Relaxed structures: Hf2Ir

In Hf2Ir, every Ir atom was replaced by Rh or Pd. Each began in the structure of Hf2Ir, and the atoms and the lattice relaxed within its symmetry.

Hf2Pd (I4/mcm), unstable to distortion according to a learned potential, relaxed in r2SCAN:
{"group": "I4/mcm", "cell": {"a": 6.607, "c": 5.367}, "sites": [["Hf", "8h", 0.1583, 0.3417, 0], ["Pd", "4a", 0, 0, 0.25]]}

Hf2Pd (I4/mcm), unstable to distortion according to a learned potential, relaxed in PBEsol:
{"group": "I4/mcm", "cell": {"a": 6.569, "c": 5.305}, "sites": [["Hf", "8h", 0.1579, 0.3421, 0], ["Pd", "4a", 0, 0, 0.25]]}
